Relaxed point defects in Be2Ge2As3P (C2)

Each is one defect in a periodic cell, named by the atoms that it adds and removes. Nearby atoms may have rearranged, and its site needn't be the most stable one. Unless it was free, the lattice is the bulk crystal's, which may come from another functional.

V in place of one Ge atom (As18Be12Ge11P6V, charge +1), loosely relaxed in r2SCAN:
48
Lattice="5.9919 8.0244 -0.0083 5.9919 -8.0244 -0.0083 4.7479 0 -9.5721" pbc="T T T"
Be 14.966 -0.01 -8.951
Be 8.944 -2.67 -8.913
Be 8.964 2.688 -8.933
As 13.211 -1.356 -8.533
As 7.162 1.324 -8.49
As 13.216 3.961 -8.544
V 11.295 -5.402 -7.777
Ge 11.309 -0.063 -7.77
Ge 11.323 5.264 -7.781
P 9.572 -6.833 -7.193
P 9.545 -1.496 -7.194
P 9.557 3.836 -7.19
Ge 7.766 -5.417 -6.604
Ge 7.771 -0.086 -6.576
Ge 7.81 5.291 -6.622
As 5.911 3.958 -5.891
As 5.879 -1.401 -5.846
As 11.873 1.289 -5.849
Be 10.12 -2.68 -5.447
Be 4.167 -0.022 -5.435
Be 10.143 2.676 -5.449
As 8.358 -3.909 -4.791
As 8.37 1.44 -4.791
As 8.36 6.805 -4.793
Be 12.566 -0.008 -4.154
Be 6.583 -2.682 -4.13
Be 6.585 2.648 -4.12
As 10.852 -1.4 -3.749
As 4.843 1.293 -3.734
As 10.839 3.99 -3.743
Ge 8.943 -5.426 -2.989
Ge 8.951 -0.101 -2.991
Ge 8.942 5.282 -2.982
P 7.18 -6.862 -2.416
P 7.17 -1.505 -2.41
P 7.184 3.847 -2.415
Ge 5.406 -5.448 -1.838
Ge 5.409 -0.074 -1.819
Ge 5.415 5.263 -1.822
As 3.519 -1.371 -1.053
As 9.507 1.284 -1.067
As 3.512 3.976 -1.066
Be 7.798 -2.638 -0.68
Be 1.768 -0.014 -0.689
Be 7.772 2.663 -0.679
As 6.014 -3.927 -0.009
As 5.981 1.442 -0.012
As 5.996 6.779 -0.015

V in place of one Ge atom (As18Be12Ge11P6V, charge -1, atomic moments summing to 1.8 μB), loosely relaxed in r2SCAN:
48
Lattice="5.9919 8.0244 -0.0083 5.9919 -8.0244 -0.0083 4.7479 0 -9.5721" pbc="T T T"
Be 8.965 -2.67 -8.943
Be 14.937 -0.019 -8.915
Be 8.956 2.653 -8.932
As 13.203 -1.391 -8.541
As 7.215 1.298 -8.526
As 13.225 3.964 -8.521
V 11.285 -5.411 -7.774
Ge 11.313 -0.086 -7.77
Ge 11.32 5.267 -7.771
P 9.527 -6.88 -7.176
P 9.558 -1.527 -7.185
P 9.542 3.842 -7.206
Ge 7.776 -5.46 -6.6
Ge 7.792 -0.075 -6.636
Ge 7.774 5.275 -6.59
As 11.85 1.292 -5.853
As 5.898 -1.381 -5.848
As 5.907 3.977 -5.825
Be 10.123 2.676 -5.47
Be 10.162 -2.683 -5.438
Be 4.157 -0.014 -5.441
As 8.364 -3.914 -4.8
As 8.352 1.44 -4.804
As 8.374 6.799 -4.788
Be 12.57 0 -4.152
Be 6.583 -2.679 -4.145
Be 6.591 2.687 -4.119
As 10.831 3.97 -3.773
As 10.839 -1.379 -3.734
As 4.854 1.301 -3.737
Ge 8.94 -5.427 -2.988
Ge 8.946 -0.06 -2.989
Ge 8.948 5.269 -2.988
P 7.169 -6.856 -2.412
P 7.179 -1.494 -2.422
P 7.195 3.835 -2.385
Ge 5.415 -5.395 -1.828
Ge 5.407 -0.071 -1.821
Ge 5.413 5.262 -1.818
As 3.5 -1.371 -1.069
As 9.528 1.295 -1.061
As 3.511 3.97 -1.06
Be 7.762 -2.657 -0.696
Be 1.783 0.006 -0.671
Be 7.793 2.669 -0.657
As 5.998 -3.876 -0.047
As 6.006 1.44 -0.008
As 5.99 6.786 -0.012

V in place of one Ge atom (As18Be12Ge11P6V, charge -3, atomic moments summing to 2.8 μB), loosely relaxed in r2SCAN:
48
Lattice="5.9919 8.0244 -0.0083 5.9919 -8.0244 -0.0083 4.7479 0 -9.5721" pbc="T T T"
As 10.763 1.45 -9.575
Be 8.998 -2.665 -8.946
Be 14.925 -0.047 -8.905
Be 8.955 2.649 -8.925
As 13.206 -1.419 -8.566
As 7.284 -4.07 -8.519
As 7.187 1.371 -8.517
V 11.142 -5.438 -7.8
Ge 11.32 -0.098 -7.761
Ge 11.332 5.25 -7.777
P 9.568 -1.545 -7.177
P 9.53 3.84 -7.205
P 9.468 -6.984 -7.122
Ge 7.793 -0.065 -6.683
Ge 7.777 -5.493 -6.599
Ge 7.753 5.274 -6.572
As 5.899 -1.383 -5.855
As 11.814 1.293 -5.822
As 5.901 3.93 -5.847
Be 10.189 -2.702 -5.452
Be 10.099 2.688 -5.481
Be 4.164 -0.036 -5.401
As 8.375 -3.917 -4.811
As 8.341 1.45 -4.822
As 8.383 6.814 -4.753
Be 6.588 -2.68 -4.165
Be 12.573 0.009 -4.137
Be 6.594 2.713 -4.118
As 10.857 -1.38 -3.758
As 10.823 3.99 -3.801
As 4.881 1.311 -3.741
Ge 8.946 -5.429 -2.984
Ge 8.964 -0.041 -3.007
Ge 8.933 5.277 -2.962
P 7.197 -1.489 -2.456
P 7.166 -6.856 -2.405
P 7.198 3.809 -2.358
Ge 5.423 -5.363 -1.833
Ge 5.42 -0.07 -1.823
Ge 5.42 5.261 -1.819
As 3.495 -1.344 -1.043
As 9.538 1.293 -1.048
As 3.505 3.975 -1.043
Be 7.768 -2.642 -0.737
Be 1.784 0.05 -0.649
Be 7.809 2.663 -0.642
As 6.033 -3.827 -0.08
As 6.001 6.798 -0.007

V in place of one Ge atom (As18Be12Ge11P6V, charge -2, atomic moments summing to 2.4 μB), loosely relaxed in r2SCAN:
48
Lattice="5.9919 8.0244 -0.0083 5.9919 -8.0244 -0.0083 4.7479 0 -9.5721" pbc="T T T"
As 10.752 1.442 -9.566
Be 8.965 -2.652 -8.946
Be 14.937 -0.017 -8.898
Be 8.936 2.641 -8.922
As 7.257 -4.058 -8.511
As 13.207 -1.395 -8.535
As 7.19 1.306 -8.511
V 11.226 -5.381 -7.849
Ge 11.305 -0.104 -7.762
Ge 11.323 5.259 -7.777
P 9.573 -1.565 -7.167
P 9.528 3.845 -7.209
P 9.544 -6.914 -7.144
Ge 7.796 -0.093 -6.657
Ge 7.797 -5.483 -6.601
Ge 7.758 5.274 -6.564
As 11.848 1.292 -5.852
As 5.897 -1.389 -5.848
As 5.913 3.934 -5.833
Be 10.115 2.681 -5.485
Be 10.19 -2.711 -5.438
Be 4.168 -0.02 -5.42
As 8.367 -3.92 -4.796
As 8.345 1.448 -4.826
As 8.384 6.804 -4.767
Be 12.573 0 -4.15
Be 6.576 -2.687 -4.148
Be 6.6 2.702 -4.109
As 10.854 -1.388 -3.75
As 10.814 3.969 -3.782
As 4.87 1.313 -3.733
Ge 8.943 -5.435 -2.983
Ge 8.962 -0.046 -3.013
Ge 8.93 5.269 -2.97
P 7.165 -6.858 -2.41
P 7.188 -1.477 -2.445
P 7.195 3.814 -2.352
Ge 5.411 -5.385 -1.829
Ge 5.409 -0.065 -1.819
Ge 5.414 5.259 -1.818
As 3.494 -1.349 -1.062
As 9.529 1.291 -1.06
As 3.502 3.97 -1.053
Be 7.774 -2.627 -0.718
Be 1.776 0.026 -0.664
Be 7.801 2.664 -0.633
As 5.992 -3.8 -0.111
As 5.99 6.791 -0.014

V in place of one Ge atom (As18Be12Ge11P6V, atomic moments summing to 1 μB), loosely relaxed in r2SCAN:
48
Lattice="5.9919 8.0244 -0.0083 5.9919 -8.0244 -0.0083 4.7479 0 -9.5721" pbc="T T T"
Be 8.947 -2.664 -8.927
Be 14.945 -0.016 -8.936
Be 8.964 2.673 -8.934
As 13.203 -1.374 -8.537
As 7.204 1.324 -8.479
As 13.219 3.964 -8.53
V 11.287 -5.406 -7.779
Ge 11.309 -0.073 -7.772
Ge 11.321 5.266 -7.774
P 9.535 -6.839 -7.202
P 9.557 -1.517 -7.186
P 9.55 3.839 -7.2
Ge 7.762 -5.437 -6.597
Ge 7.784 -0.089 -6.603
Ge 7.799 5.288 -6.607
As 11.854 1.292 -5.851
As 5.941 3.942 -5.863
As 5.886 -1.388 -5.846
Be 10.149 -2.703 -5.455
Be 10.127 2.674 -5.459
Be 4.173 0 -5.449
As 8.361 -3.91 -4.795
As 8.363 1.43 -4.793
As 8.376 6.815 -4.801
Be 12.57 -0.005 -4.156
Be 6.578 -2.681 -4.139
Be 6.599 2.661 -4.111
As 10.826 3.984 -3.762
As 10.853 -1.403 -3.75
As 4.853 1.301 -3.732
Ge 8.942 -5.426 -2.989
Ge 8.95 -0.096 -2.992
Ge 8.942 5.29 -2.985
P 7.173 -6.858 -2.414
P 7.169 -1.509 -2.412
P 7.194 3.845 -2.398
Ge 5.405 -5.422 -1.844
Ge 5.411 -0.068 -1.816
Ge 5.415 5.262 -1.818
As 3.504 -1.357 -1.056
As 9.52 1.284 -1.072
As 3.509 3.973 -1.062
Be 7.77 -2.654 -0.676
Be 1.767 0.014 -0.669
Be 7.79 2.665 -0.67
As 5.98 -3.922 -0.027
As 5.998 1.447 -0.01
As 5.991 6.785 -0.01

V in place of one Ge atom (As18Be12Ge11P6V, charge +1), relaxed in HSE06:
48
Lattice="5.9919 8.0244 -0.0083 5.9919 -8.0244 -0.0083 4.7479 0 -9.5721" pbc="T T T"
As 10.772 -3.937 -9.56
Be 14.969 -0.007 -8.951
Be 8.946 -2.674 -8.91
Be 8.959 2.692 -8.931
As 13.214 -1.355 -8.538
As 7.147 1.348 -8.484
As 13.216 3.962 -8.549
V 11.283 -5.399 -7.776
Ge 11.312 -0.061 -7.77
Ge 11.322 5.264 -7.777
P 9.578 -6.824 -7.199
P 9.546 -1.497 -7.195
P 9.558 3.83 -7.188
Ge 7.77 -5.415 -6.608
Ge 7.765 -0.08 -6.584
Ge 7.81 5.284 -6.631
As 5.905 3.945 -5.905
As 5.88 -1.399 -5.841
As 11.873 1.291 -5.848
Be 10.124 -2.684 -5.457
Be 4.171 -0.016 -5.44
Be 10.144 2.674 -5.442
As 8.362 -3.908 -4.794
As 8.365 1.438 -4.794
As 8.364 6.803 -4.801
Be 12.57 -0.009 -4.156
Be 6.585 -2.683 -4.129
Be 6.583 2.643 -4.128
As 10.854 -1.4 -3.756
As 4.842 1.289 -3.735
As 10.841 3.989 -3.738
Ge 8.944 -5.425 -2.988
Ge 8.95 -0.098 -2.992
Ge 8.942 5.285 -2.983
P 7.185 -6.868 -2.412
P 7.168 -1.506 -2.406
P 7.184 3.845 -2.424
Ge 5.413 -5.452 -1.829
Ge 5.408 -0.072 -1.815
Ge 5.415 5.262 -1.827
As 9.508 1.284 -1.064
As 3.511 3.976 -1.062
As 3.513 -1.372 -1.046
Be 7.797 -2.643 -0.674
Be 1.763 -0.009 -0.676
Be 7.77 2.665 -0.683
As 5.982 1.447 -0.009
As 5.995 6.778 -0.014

V in place of one Ge atom (As18Be12Ge11P6V, atomic moments summing to 1 μB), relaxed in HSE06:
48
Lattice="5.9919 8.0244 -0.0083 5.9919 -8.0244 -0.0083 4.7479 0 -9.5721" pbc="T T T"
Be 8.95 -2.669 -8.929
Be 14.942 -0.012 -8.935
Be 8.965 2.672 -8.93
As 13.203 -1.378 -8.545
As 7.2 1.337 -8.479
As 13.219 3.964 -8.533
V 11.285 -5.403 -7.774
Ge 11.313 -0.073 -7.77
Ge 11.321 5.268 -7.771
P 9.538 -6.839 -7.206
P 9.559 -1.52 -7.189
P 9.551 3.839 -7.197
Ge 7.766 -5.438 -6.603
Ge 7.785 -0.086 -6.611
Ge 7.795 5.285 -6.613
As 5.94 3.936 -5.864
As 5.889 -1.386 -5.843
As 11.855 1.294 -5.847
Be 10.153 -2.708 -5.462
Be 4.175 0.004 -5.45
Be 10.127 2.674 -5.456
As 8.363 -3.914 -4.799
As 8.361 1.427 -4.796
As 8.38 6.812 -4.805
Be 12.574 -0.006 -4.155
Be 6.582 -2.681 -4.138
Be 6.6 2.663 -4.115
As 10.854 -1.403 -3.756
As 10.828 3.984 -3.762
As 4.854 1.302 -3.736
Ge 8.943 -5.424 -2.987
Ge 8.952 -0.093 -2.991
Ge 8.942 5.292 -2.985
P 7.175 -6.857 -2.412
P 7.169 -1.508 -2.409
P 7.195 3.845 -2.399
Ge 5.406 -5.422 -1.84
Ge 5.405 -0.07 -1.816
Ge 5.413 5.263 -1.82
As 9.518 1.286 -1.069
As 3.508 3.971 -1.056
As 3.494 -1.357 -1.048
Be 7.766 -2.663 -0.675
Be 1.76 0.021 -0.66
Be 7.786 2.666 -0.669
As 5.983 -3.926 -0.017
As 5.999 1.446 -0.009
As 5.988 6.786 -0.008

V in place of one Ge atom (As18Be12Ge11P6V, charge -1, atomic moments summing to 1.8 μB), relaxed in HSE06:
48
Lattice="5.9919 8.0244 -0.0083 5.9919 -8.0244 -0.0083 4.7479 0 -9.5721" pbc="T T T"
As 10.756 1.441 -9.579
As 10.736 6.789 -9.578
Be 8.971 -2.673 -8.947
Be 14.931 -0.016 -8.913
Be 8.957 2.651 -8.931
As 13.202 -1.397 -8.547
As 7.217 1.302 -8.533
As 13.229 3.964 -8.521
V 11.286 -5.417 -7.769
Ge 11.316 -0.086 -7.771
Ge 11.32 5.266 -7.769
P 9.522 -6.889 -7.173
P 9.561 -1.529 -7.185
P 9.54 3.842 -7.204
Ge 7.78 -5.463 -6.602
Ge 7.79 -0.077 -6.648
Ge 7.769 5.274 -6.593
As 5.896 -1.379 -5.849
As 11.85 1.293 -5.85
As 5.906 3.972 -5.822
Be 10.123 2.675 -5.47
Be 10.167 -2.687 -5.442
Be 4.156 -0.008 -5.437
As 8.366 -3.918 -4.802
As 8.351 1.438 -4.812
As 8.38 6.798 -4.791
Be 12.574 -0.001 -4.15
Be 6.586 -2.677 -4.147
Be 6.594 2.692 -4.121
As 10.831 3.971 -3.778
As 10.84 -1.38 -3.741
As 4.858 1.305 -3.737
Ge 8.942 -5.426 -2.986
Ge 8.949 -0.055 -2.991
Ge 8.945 5.272 -2.986
P 7.168 -6.851 -2.411
P 7.182 -1.49 -2.423
P 7.194 3.833 -2.38
Ge 5.413 -5.391 -1.827
Ge 5.405 -0.071 -1.819
Ge 5.413 5.266 -1.817
As 3.492 -1.368 -1.062
As 9.525 1.299 -1.06
As 3.507 3.97 -1.056
Be 7.753 -2.662 -0.697
Be 1.779 0.011 -0.668
Be 7.792 2.671 -0.652
As 6.002 -3.884 -0.039

V in place of one Ge atom (As18Be12Ge11P6V, charge -2, atomic moments summing to 2.5 μB), relaxed in HSE06:
48
Lattice="5.9919 8.0244 -0.0083 5.9919 -8.0244 -0.0083 4.7479 0 -9.5721" pbc="T T T"
As 10.76 1.436 -9.565
As 10.741 6.792 -9.573
Be 8.973 -2.656 -8.954
Be 14.926 -0.024 -8.884
Be 8.941 2.631 -8.924
As 7.26 -4.07 -8.495
As 13.2 -1.411 -8.543
As 7.19 1.319 -8.52
V 11.187 -5.379 -7.851
Ge 11.316 -0.103 -7.766
Ge 11.327 5.259 -7.768
P 9.564 -1.547 -7.171
P 9.531 3.85 -7.217
P 9.521 -6.956 -7.116
Ge 7.787 -0.073 -6.675
Ge 7.802 -5.506 -6.59
Ge 7.739 5.257 -6.57
As 5.905 -1.383 -5.85
As 11.841 1.29 -5.848
As 5.9 3.929 -5.824
Be 10.112 2.682 -5.494
Be 10.194 -2.703 -5.439
Be 4.155 -0.036 -5.4
As 8.373 -3.929 -4.804
As 8.348 1.451 -4.832
As 8.378 6.784 -4.769
Be 6.589 -2.683 -4.154
Be 12.576 -0.001 -4.142
Be 6.599 2.71 -4.113
As 10.82 3.97 -3.803
As 10.844 -1.385 -3.74
As 4.872 1.306 -3.731
Ge 8.948 -5.429 -2.985
Ge 8.964 -0.027 -3.008
Ge 8.938 5.262 -2.972
P 7.163 -6.841 -2.408
P 7.202 -1.468 -2.45
P 7.198 3.815 -2.35
Ge 5.417 -5.356 -1.837
Ge 5.413 -0.07 -1.813
Ge 5.419 5.262 -1.808
As 3.482 -1.35 -1.061
As 9.543 1.304 -1.052
As 3.508 3.966 -1.054
Be 7.776 -2.631 -0.735
Be 1.781 0.037 -0.658
Be 7.803 2.664 -0.629
As 6.005 -3.781 -0.133

V in place of one Ge atom (As18Be12Ge11P6V, charge -3, atomic moments summing to 2.1 μB), relaxed in HSE06:
48
Lattice="5.9919 8.0244 -0.0083 5.9919 -8.0244 -0.0083 4.7479 0 -9.5721" pbc="T T T"
As 10.765 1.454 -9.571
As 10.741 6.791 -9.569
Be 8.968 -2.65 -8.946
Be 14.931 -0.024 -8.877
Be 8.936 2.623 -8.924
As 13.21 -1.409 -8.554
As 7.279 -4.071 -8.521
As 7.187 1.325 -8.515
V 11.202 -5.356 -7.855
Ge 11.319 -0.098 -7.755
Ge 11.326 5.241 -7.767
P 9.578 -1.564 -7.167
P 9.519 3.825 -7.212
P 9.536 -6.935 -7.131
Ge 7.787 -0.092 -6.68
Ge 7.79 -5.501 -6.604
Ge 7.751 5.264 -6.573
As 5.889 -1.384 -5.843
As 11.826 1.294 -5.817
As 5.912 3.92 -5.813
Be 10.1 2.677 -5.49
Be 10.208 -2.715 -5.448
Be 4.163 -0.014 -5.417
As 8.38 -3.92 -4.81
As 8.339 1.447 -4.833
As 8.39 6.806 -4.769
Be 6.591 -2.685 -4.157
Be 12.579 -0.002 -4.136
Be 6.602 2.711 -4.101
As 10.863 -1.389 -3.766
As 10.823 3.976 -3.823
As 4.882 1.318 -3.743
Ge 8.943 -5.43 -2.98
Ge 8.969 -0.041 -3.007
Ge 8.938 5.275 -2.962
P 7.162 -6.857 -2.401
P 7.2 -1.483 -2.445
P 7.201 3.815 -2.345
Ge 5.409 -5.368 -1.851
Ge 5.41 -0.066 -1.821
Ge 5.406 5.26 -1.814
As 3.471 -1.338 -1.039
As 9.533 1.298 -1.041
As 3.491 3.962 -1.035
Be 7.766 -2.638 -0.726
Be 1.77 0.041 -0.648
Be 7.809 2.667 -0.637
As 5.984 -3.782 -0.139
